Relaxed structures from a DFT study of the Σ9 (111)/(-1-15)[1-10] asymmetric tilt grain boundary in bcc Mo

They can include metastable forms and reference structures, such as a clean host or a free molecule. Learned potentials proposed many of the starting structures, and made any amorphous part.

One form of the boundary (Mo86), relaxed in r2SCAN:
86
Lattice="4.4559 0 0 2.2279 11.5767 -0.0095 -2.2279 3.8869 26.6064" pbc="T T T"
Mo 3.342 3.22 0.429
Mo 5.57 7.075 0.491
Mo 3.342 10.919 0.473
Mo 1.114 1.928 1.328
Mo 3.342 5.788 1.38
Mo 5.57 9.645 1.395
Mo 3.342 0.633 2.25
Mo 1.114 4.51 2.23
Mo 3.342 8.357 2.336
Mo 3.342 3.228 3.126
Mo 1.114 7.088 3.209
Mo 3.342 10.933 3.181
Mo 1.114 1.893 4.042
Mo 3.342 5.781 4.201
Mo 5.57 9.662 4.182
Mo 1.114 4.377 4.776
Mo 5.57 12.269 4.827
Mo 3.342 8.43 5.074
Mo 1.114 7.201 5.942
Mo 3.342 10.949 5.878
Mo 3.342 3.113 6.071
Mo 1.114 4.926 7.094
Mo 5.57 11.788 7.269
Mo 3.342 6.989 7.446
Mo 1.114 2.343 7.454
Mo 1.114 9.194 7.842
Mo 3.342 4.478 8.394
Mo 3.342 11.355 8.627
Mo 1.114 6.689 8.99
Mo 3.342 1.948 9.202
Mo 3.342 8.805 9.415
Mo 1.114 4.044 9.902
Mo 1.114 10.917 10.102
Mo 3.342 6.221 10.474
Mo 3.342 13.074 10.688
Mo 1.114 8.37 11.012
Mo 3.342 3.634 11.354
Mo 3.342 10.503 11.614
Mo 1.114 5.788 11.979
Mo 1.114 12.643 12.225
Mo 3.342 7.947 12.513
Mo 1.114 3.212 12.893
Mo 1.114 10.079 13.13
Mo 3.342 5.363 13.479
Mo 3.342 12.23 13.717
Mo 1.114 7.495 14.097
Mo 3.342 2.799 14.385
Mo 3.342 9.654 14.63
Mo 1.114 4.939 14.996
Mo 1.114 11.808 15.256
Mo 3.342 7.072 15.597
Mo 1.114 2.368 15.922
Mo 1.114 9.221 16.135
Mo 3.342 4.525 16.508
Mo 3.342 11.398 16.708
Mo 1.114 6.636 17.194
Mo 1.114 13.494 17.407
Mo 3.342 8.752 17.619
Mo 1.114 4.087 17.983
Mo 1.114 10.964 18.216
Mo 3.342 6.248 18.767
Mo 1.114 8.453 19.164
Mo 3.342 13.099 19.155
Mo -1.114 3.654 19.341
Mo 3.342 10.515 19.515
Mo 1.114 12.329 20.539
Mo 1.114 4.493 20.731
Mo 3.342 8.241 20.668
Mo 1.114 7.011 21.536
Mo 3.342 11.065 21.834
Mo 1.114 14.75 21.773
Mo -1.114 5.78 22.428
Mo 1.114 9.661 22.409
Mo 3.342 13.549 22.568
Mo 1.114 4.509 23.429
Mo 3.342 8.354 23.401
Mo 1.114 12.214 23.484
Mo 1.114 7.085 24.273
Mo 3.342 10.932 24.379
Mo 1.114 14.809 24.36
Mo -1.114 5.797 25.214
Mo 1.114 9.654 25.23
Mo 3.342 13.514 25.282
Mo 1.114 4.523 26.137
Mo -1.114 8.367 26.119
Mo 1.114 12.222 26.18

One form of the boundary (Mo178), relaxed in r2SCAN:
178
Lattice="8.9117 0 0.0006 2.2279 11.5767 -0.0114 0.0008 -1.0567 27.5145" pbc="T T T"
Mo 4.457 3.875 0.039
Mo 8.911 3.883 0.028
Mo 4.485 11.551 -0.012
Mo 8.884 11.575 -0.001
Mo 2.241 2.582 0.944
Mo 6.671 2.583 0.945
Mo 4.459 6.426 0.912
Mo 8.908 6.427 0.903
Mo 2.227 10.284 0.89
Mo 6.684 10.291 0.881
Mo 8.911 1.288 1.76
Mo 4.468 8.988 1.767
Mo 8.899 8.987 1.769
Mo 4.457 1.304 1.885
Mo 2.233 5.141 1.863
Mo 6.679 5.145 1.865
Mo 2.277 0.029 2.715
Mo 6.636 0.028 2.714
Mo 8.911 3.876 2.727
Mo 2.227 7.696 2.696
Mo 6.684 7.712 2.692
Mo 4.457 3.862 2.769
Mo 2.229 10.231 3.552
Mo 6.684 10.32 3.639
Mo 2.252 2.536 3.748
Mo 6.661 2.536 3.749
Mo 4.458 6.438 3.71
Mo 8.91 6.429 3.702
Mo 8.911 1.154 4.25
Mo 4.462 9.036 4.334
Mo 8.906 9.031 4.335
Mo 2.25 5.177 4.586
Mo 6.663 5.182 4.584
Mo 4.458 1.23 4.774
Mo 4.459 3.845 5.409
Mo 8.911 3.902 5.386
Mo 2.227 7.687 5.364
Mo 6.686 7.707 5.36
Mo 2.227 -0.19 5.546
Mo 6.687 -0.191 5.543
Mo 8.915 1.576 6.573
Mo 4.461 8.437 6.734
Mo 8.912 8.437 6.738
Mo 2.23 10.547 6.845
Mo 2.241 3.624 6.866
Mo 6.674 3.623 6.865
Mo 6.687 10.602 6.863
Mo 8.91 5.848 7.246
Mo 4.461 5.861 7.248
Mo 2.338 1.168 7.731
Mo 6.579 1.165 7.731
Mo 2.231 8.009 8.08
Mo 6.686 8.019 8.08
Mo 4.458 3.326 8.315
Mo 8.914 3.378 8.399
Mo 4.463 10.222 8.607
Mo 8.908 10.223 8.607
Mo 2.237 5.467 8.833
Mo 6.679 5.464 8.832
Mo 4.458 0.734 9.208
Mo 8.914 0.721 9.26
Mo 4.46 7.578 9.532
Mo 8.913 7.58 9.538
Mo 2.24 2.876 9.849
Mo 6.675 2.876 9.85
Mo 6.685 9.743 10.104
Mo 2.231 9.754 10.097
Mo 4.459 5.029 10.4
Mo 8.913 5.042 10.412
Mo 2.241 0.307 10.723
Mo 6.674 0.307 10.723
Mo 2.235 7.163 11.034
Mo 6.68 7.166 11.033
Mo 4.457 2.464 11.352
Mo 8.914 2.453 11.355
Mo 4.456 9.315 11.631
Mo 8.915 9.312 11.63
Mo 2.23 4.613 11.91
Mo 6.685 4.611 11.91
Mo 4.459 -0.111 12.234
Mo 8.912 -0.113 12.243
Mo 4.458 6.741 12.551
Mo 8.912 6.74 12.555
Mo 2.23 2.029 12.859
Mo 6.685 2.031 12.861
Mo 2.229 8.892 13.132
Mo 6.686 8.892 13.136
Mo 4.458 4.175 13.449
Mo 8.913 4.175 13.452
Mo 4.456 11.034 13.745
Mo 8.914 11.036 13.757
Mo 2.23 6.318 14.062
Mo 6.685 6.318 14.064
Mo 4.456 1.601 14.378
Mo 8.914 1.601 14.381
Mo 4.458 8.462 14.653
Mo 8.912 8.464 14.654
Mo 2.23 3.752 14.958
Mo 6.684 3.751 14.962
Mo 2.231 10.606 15.27
Mo 6.683 10.604 15.28
Mo 4.457 5.881 15.604
Mo 8.913 5.88 15.604
Mo 2.227 1.181 15.883
Mo 6.686 1.178 15.882
Mo 2.229 8.039 16.158
Mo 6.685 8.029 16.161
Mo 4.462 3.326 16.48
Mo 8.907 3.33 16.479
Mo 4.468 10.186 16.791
Mo 8.901 10.186 16.79
Mo 2.23 5.451 17.101
Mo 6.684 5.464 17.113
Mo 4.457 0.75 17.41
Mo 8.912 0.739 17.417
Mo 4.467 7.617 17.664
Mo 8.903 7.616 17.665
Mo 2.23 2.913 17.975
Mo 6.683 2.915 17.981
Mo 2.229 9.772 18.253
Mo 6.685 9.758 18.305
Mo 4.463 5.029 18.682
Mo 8.905 5.026 18.68
Mo 2.234 0.27 18.906
Mo 6.679 0.271 18.906
Mo 2.228 7.114 19.114
Mo 6.684 7.167 19.199
Mo 4.457 2.473 19.434
Mo 8.912 2.483 19.434
Mo 4.564 9.327 19.782
Mo 8.804 9.325 19.782
Mo 2.233 4.644 20.268
Mo 6.681 4.632 20.265
Mo 4.468 6.87 20.649
Mo 8.901 6.868 20.648
Mo 4.456 -0.11 20.65
Mo 8.912 -0.055 20.668
Mo 2.231 2.055 20.776
Mo 6.682 2.056 20.78
Mo 2.227 8.917 20.94
Mo 4.455 10.684 21.97
Mo 8.915 10.682 21.967
Mo 8.915 2.806 22.149
Mo 2.232 6.591 22.128
Mo 6.684 6.647 22.105
Mo 4.456 2.786 22.154
Mo 6.684 9.262 22.74
Mo 4.48 5.311 22.929
Mo 8.892 5.315 22.928
Mo 2.237 1.461 23.178
Mo 6.68 1.457 23.179
Mo 2.231 9.338 23.264
Mo 2.232 4.063 23.812
Mo 6.684 4.055 23.804
Mo 4.482 7.956 23.765
Mo 8.891 7.957 23.765
Mo 4.459 0.172 23.875
Mo 8.914 0.261 23.962
Mo 6.686 6.63 24.744
Mo 4.458 2.78 24.821
Mo 8.915 2.796 24.817
Mo 2.231 6.616 24.787
Mo 4.507 10.465 24.799
Mo 8.866 10.463 24.798
Mo 4.463 5.348 25.649
Mo 6.685 9.189 25.629
Mo 2.243 1.506 25.745
Mo 6.674 1.505 25.746
Mo 8.91 5.352 25.65
Mo 2.231 9.204 25.753
Mo 4.459 0.201 26.633
Mo 8.915 0.208 26.624
Mo 2.235 4.065 26.61
Mo 6.684 4.067 26.601
Mo 4.471 7.91 26.568
Mo 8.902 7.911 26.569
Mo 2.231 6.61 27.485
Mo 6.686 6.617 27.474

One form of the boundary (Mo182), relaxed in r2SCAN:
182
Lattice="8.9117 0 0.0009 2.2279 11.5767 -0.004 0.0008 -1.3587 28.0906" pbc="T T T"
Mo 6.683 0.004 0
Mo 4.459 3.876 0.009
Mo 8.909 3.874 0.007
Mo 4.46 11.563 -0.001
Mo 2.231 2.582 0.93
Mo 6.681 2.583 0.925
Mo 4.455 6.428 0.922
Mo 8.911 6.429 0.904
Mo 2.225 10.281 0.895
Mo 6.686 10.28 0.895
Mo 4.456 1.294 1.805
Mo 8.913 1.288 1.801
Mo 2.229 5.143 1.84
Mo 6.682 5.145 1.839
Mo 4.455 8.988 1.821
Mo 8.913 8.998 1.799
Mo 2.23 -0.001 2.715
Mo 6.682 0.011 2.711
Mo 4.456 3.895 2.745
Mo 8.912 3.871 2.716
Mo 2.231 7.704 2.711
Mo 6.681 7.706 2.706
Mo 2.226 10.27 3.626
Mo 6.686 10.272 3.623
Mo 2.226 2.577 3.674
Mo 6.686 2.58 3.672
Mo 8.911 6.441 3.673
Mo 4.456 6.42 3.765
Mo 4.452 1.241 4.385
Mo 8.915 1.235 4.383
Mo 8.91 9.041 4.436
Mo 4.458 9.017 4.464
Mo 2.185 5.152 4.566
Mo 6.727 5.154 4.563
Mo 2.153 7.759 5.418
Mo 6.757 7.762 5.417
Mo 2.23 -0.112 5.532
Mo 6.683 -0.1 5.526
Mo 8.913 3.845 5.481
Mo 4.457 3.85 5.461
Mo 2.238 10.314 6.478
Mo 6.676 10.338 6.494
Mo 4.458 1.434 6.791
Mo 8.911 1.398 6.789
Mo 4.458 8.324 6.949
Mo 2.186 3.42 6.969
Mo 6.73 3.425 6.971
Mo 3.205 5.819 6.989
Mo 5.71 5.822 6.987
Mo 8.91 8.471 6.974
Mo 8.915 5.754 7.453
Mo 2.237 0.945 8.057
Mo 6.677 0.964 8.065
Mo 2.187 7.943 8.356
Mo 6.729 7.944 8.358
Mo 8.916 3.204 8.617
Mo 4.455 3.309 8.553
Mo 4.46 10.046 8.89
Mo 8.911 10.086 8.933
Mo 2.114 5.3 9.261
Mo 6.801 5.299 9.263
Mo 4.457 0.578 9.54
Mo 8.916 0.561 9.548
Mo 4.459 7.4 9.716
Mo 8.913 7.469 9.817
Mo 2.232 2.735 10.095
Mo 6.684 2.739 10.098
Mo 2.241 9.607 10.395
Mo 6.675 9.607 10.397
Mo 4.458 4.889 10.676
Mo 8.914 4.882 10.709
Mo 2.231 0.151 11.021
Mo 6.684 0.157 11.036
Mo 2.228 7.038 11.328
Mo 6.688 7.036 11.333
Mo 4.458 2.32 11.611
Mo 8.914 2.309 11.636
Mo 4.459 9.161 11.92
Mo 8.913 9.174 11.938
Mo 2.235 4.46 12.232
Mo 6.681 4.461 12.24
Mo 4.455 -0.257 12.534
Mo 8.917 -0.261 12.539
Mo 4.458 6.602 12.812
Mo 8.913 6.601 12.837
Mo 2.233 1.884 13.124
Mo 6.683 1.888 13.13
Mo 6.683 8.747 13.43
Mo 2.232 8.754 13.423
Mo 4.459 4.039 13.728
Mo 8.912 4.033 13.74
Mo 4.46 10.892 14.036
Mo 8.911 10.892 14.05
Mo 2.231 6.174 14.351
Mo 6.684 6.169 14.362
Mo 4.46 1.46 14.66
Mo 8.911 1.454 14.668
Mo 4.461 8.32 14.96
Mo 8.91 8.324 14.966
Mo 2.23 3.607 15.253
Mo 6.686 3.606 15.278
Mo 2.226 10.469 15.551
Mo 6.689 10.464 15.556
Mo 4.463 5.746 15.85
Mo 8.909 5.747 15.858
Mo 2.23 1.033 16.152
Mo 6.685 1.047 16.17
Mo 2.23 7.898 16.454
Mo 6.686 7.888 16.479
Mo 4.456 3.172 16.757
Mo 8.915 3.17 16.762
Mo 4.459 10.051 17.054
Mo 8.912 10.057 17.069
Mo 2.23 5.325 17.381
Mo 6.685 5.319 17.414
Mo 4.469 0.601 17.693
Mo 8.903 0.601 17.696
Mo 4.459 7.469 17.992
Mo 8.911 7.472 17.995
Mo 2.23 2.738 18.273
Mo 6.684 2.807 18.374
Mo 2.227 9.646 18.542
Mo 6.686 9.63 18.55
Mo 4.343 4.908 18.827
Mo 9.03 4.907 18.83
Mo 2.233 0.122 19.157
Mo 6.683 0.161 19.2
Mo 6.688 6.899 19.537
Mo 2.228 7.004 19.473
Mo 4.414 2.264 19.732
Mo 8.956 2.264 19.734
Mo 4.466 9.244 20.025
Mo 8.906 9.262 20.033
Mo 2.229 4.454 20.637
Mo 2.234 1.737 21.117
Mo 6.685 1.884 21.141
Mo 5.434 4.385 21.103
Mo 7.938 4.389 21.101
Mo 4.414 6.783 21.119
Mo 8.958 6.788 21.121
Mo 2.233 8.81 21.301
Mo 6.685 8.774 21.299
Mo 4.467 -0.131 21.596
Mo 8.905 -0.107 21.612
Mo 2.23 6.362 22.61
Mo 6.686 6.357 22.629
Mo 4.46 10.308 22.564
Mo 8.914 10.319 22.558
Mo 4.386 2.445 22.674
Mo 8.99 2.449 22.672
Mo 4.416 5.053 23.527
Mo 8.959 5.055 23.524
Mo 6.685 1.19 23.626
Mo 2.234 1.167 23.654
Mo 2.228 8.973 23.707
Mo 6.691 8.967 23.705
Mo 6.688 3.788 24.325
Mo 2.232 3.766 24.417
Mo 4.457 7.628 24.418
Mo 8.918 7.631 24.416
Mo 4.457 -0.064 24.468
Mo 8.917 -0.063 24.464
Mo 6.687 6.312 25.345
Mo 4.463 2.502 25.384
Mo 8.912 2.504 25.379
Mo 2.231 6.337 25.375
Mo 4.461 10.197 25.379
Mo 8.914 10.209 25.375
Mo 2.23 1.209 26.291
Mo 6.688 1.22 26.27
Mo 4.461 5.063 26.251
Mo 8.914 5.065 26.25
Mo 2.231 8.919 26.289
Mo 6.688 8.913 26.285
Mo 4.457 -0.072 27.195
Mo 8.918 -0.073 27.195
Mo 2.232 3.778 27.186
Mo 6.688 3.78 27.168
Mo 4.462 7.625 27.165
Mo 8.913 7.626 27.16
Mo 2.235 6.333 28.083
Mo 6.684 6.332 28.082

One form of the boundary (Mo89), relaxed in r2SCAN:
89
Lattice="4.4559 0 0 2.2279 11.5767 -0.0052 0 5.3179 27.5182" pbc="T T T"
Mo 4.456 1.276 0.446
Mo 2.228 5.145 0.442
Mo 4.456 9.025 0.47
Mo 4.456 3.834 1.349
Mo 2.228 7.734 1.38
Mo 4.456 11.569 1.388
Mo 2.228 2.556 2.267
Mo 4.456 6.454 2.261
Mo 2.228 10.293 2.295
Mo 2.228 5.131 3.112
Mo 4.456 1.272 3.216
Mo 4.456 9.005 3.232
Mo 4.456 3.848 4.03
Mo 2.228 7.768 4.101
Mo 4.456 11.559 4.079
Mo 4.456 6.439 4.971
Mo 2.228 2.56 5.072
Mo 2.228 10.211 5.096
Mo 2.228 5.18 5.663
Mo 4.456 1.282 5.909
Mo 4.456 8.92 6.15
Mo 4.456 11.519 6.64
Mo 4.456 3.804 6.655
Mo 2.228 7.46 6.851
Mo 2.228 4.361 8.004
Mo 2.228 11.041 8.023
Mo 4.456 6.555 8.103
Mo 2.228 1.782 8.521
Mo 2.228 8.686 8.996
Mo 4.456 3.946 9.35
Mo 4.456 10.789 9.483
Mo 2.228 6.151 9.845
Mo 2.228 12.929 10.048
Mo 4.456 8.238 10.408
Mo 2.228 3.48 10.77
Mo 2.228 10.357 11.049
Mo 4.456 5.66 11.346
Mo 4.456 12.506 11.618
Mo 2.228 7.792 11.961
Mo 4.456 3.068 12.263
Mo 4.456 9.946 12.532
Mo 2.228 5.22 12.862
Mo 2.228 12.087 13.127
Mo 4.456 7.38 13.439
Mo 4.456 14.23 13.755
Mo 2.228 9.502 14.082
Mo 4.456 4.795 14.393
Mo 4.456 11.662 14.658
Mo 2.228 6.937 14.989
Mo 2.228 13.814 15.258
Mo 4.456 9.09 15.559
Mo 2.228 4.377 15.902
Mo 2.228 11.222 16.175
Mo 4.456 6.526 16.472
Mo 4.456 13.402 16.751
Mo 2.228 8.644 17.113
Mo 4.456 3.954 17.472
Mo 4.456 10.731 17.676
Mo 2.228 6.093 18.037
Mo 2.228 12.936 18.171
Mo 4.456 8.197 18.525
Mo 4.456 15.1 19
Mo 2.228 10.328 19.418
Mo 4.456 5.841 19.498
Mo 4.456 12.522 19.517
Mo 4.456 9.423 20.67
Mo 2.228 5.363 20.88
Mo 2.228 13.078 20.865
Mo 2.228 7.963 21.371
Mo 2.228 15.6 21.612
Mo 4.456 11.703 21.857
Mo 4.456 6.671 22.425
Mo 4.456 14.323 22.449
Mo 2.228 10.443 22.549
Mo 2.228 5.323 23.441
Mo 4.456 9.115 23.42
Mo 2.228 13.035 23.49
Mo 2.228 7.878 24.289
Mo 2.228 15.611 24.304
Mo 4.456 11.751 24.408
Mo 4.456 6.59 25.226
Mo 2.228 10.428 25.259
Mo 4.456 14.327 25.254
Mo 2.228 5.313 26.133
Mo 4.456 9.148 26.141
Mo 2.228 13.049 26.171
Mo 2.228 7.857 27.051
Mo 4.456 11.737 27.078
Mo 2.228 15.606 27.074

One form of the boundary (Mo86), relaxed in r2SCAN:
86
Lattice="4.4559 0 0 2.2279 11.5767 -0.0014 0 -1.3098 26.6526" pbc="T T T"
Mo 4.456 9.015 0.437
Mo 4.456 1.284 0.487
Mo 2.228 5.123 0.475
Mo 2.228 0.017 1.377
Mo 4.456 3.828 1.378
Mo 2.228 7.725 1.357
Mo 4.456 6.421 2.188
Mo 2.228 10.311 2.249
Mo 2.228 2.559 2.349
Mo 2.228 5.091 3.148
Mo 4.456 9.024 3.117
Mo 4.456 1.326 3.25
Mo 2.228 0.047 4.143
Mo 2.228 7.744 4.119
Mo 4.456 3.746 4.194
Mo 4.456 6.328 4.67
Mo 2.228 10.368 4.936
Mo 2.228 2.579 5.33
Mo 4.456 9.209 5.77
Mo 2.228 5.177 5.896
Mo 4.456 1.146 6.003
Mo 4.456 7.003 6.937
Mo 4.456 4.335 7.241
Mo 2.228 -0.062 7.327
Mo 2.228 9.105 7.276
Mo 2.228 6.556 8.189
Mo 4.456 1.959 8.343
Mo 2.228 3.992 8.83
Mo 4.456 8.822 8.774
Mo 2.228 10.981 9.108
Mo 4.456 6.133 9.657
Mo 2.228 1.49 9.77
Mo 2.228 8.362 10.229
Mo 4.456 3.612 10.416
Mo 4.456 10.525 10.704
Mo 2.228 5.745 11.091
Mo 4.456 1.041 11.332
Mo 4.456 7.922 11.726
Mo 2.228 3.183 11.919
Mo 2.228 10.082 12.244
Mo 4.456 5.326 12.588
Mo 2.228 0.623 12.849
Mo 2.228 7.494 13.214
Mo 4.456 2.77 13.438
Mo 4.456 9.641 13.803
Mo 2.228 4.938 14.064
Mo 4.456 0.182 14.409
Mo 4.456 7.081 14.734
Mo 2.228 2.342 14.927
Mo 2.228 9.223 15.32
Mo 4.456 4.519 15.561
Mo 2.228 -0.262 15.949
Mo 2.228 6.651 16.236
Mo 4.456 1.902 16.423
Mo 4.456 8.774 16.883
Mo 2.228 4.131 16.995
Mo 4.456 -0.717 17.544
Mo 4.456 6.272 17.822
Mo 2.228 1.442 17.878
Mo 2.228 8.305 18.31
Mo 4.456 3.708 18.464
Mo 4.456 10.326 19.325
Mo 4.456 1.159 19.376
Mo 2.228 5.929 19.411
Mo 2.228 3.261 19.716
Mo 2.228 9.117 20.649
Mo 4.456 5.087 20.756
Mo 2.228 1.055 20.883
Mo 4.456 7.685 21.323
Mo 4.456 -0.104 21.716
Mo 2.228 3.936 21.982
Mo 4.456 2.52 22.533
Mo 2.228 6.518 22.459
Mo 4.456 10.217 22.509
Mo 2.228 8.938 23.402
Mo 2.228 1.24 23.535
Mo 4.456 5.173 23.504
Mo 4.456 7.705 24.303
Mo 4.456 -0.047 24.404
Mo 2.228 3.843 24.464
Mo 4.456 2.538 25.296
Mo 2.228 6.436 25.275
Mo 4.456 10.247 25.275
Mo 2.228 1.249 26.215
Mo 4.456 5.141 26.178
Mo 2.228 8.98 26.165
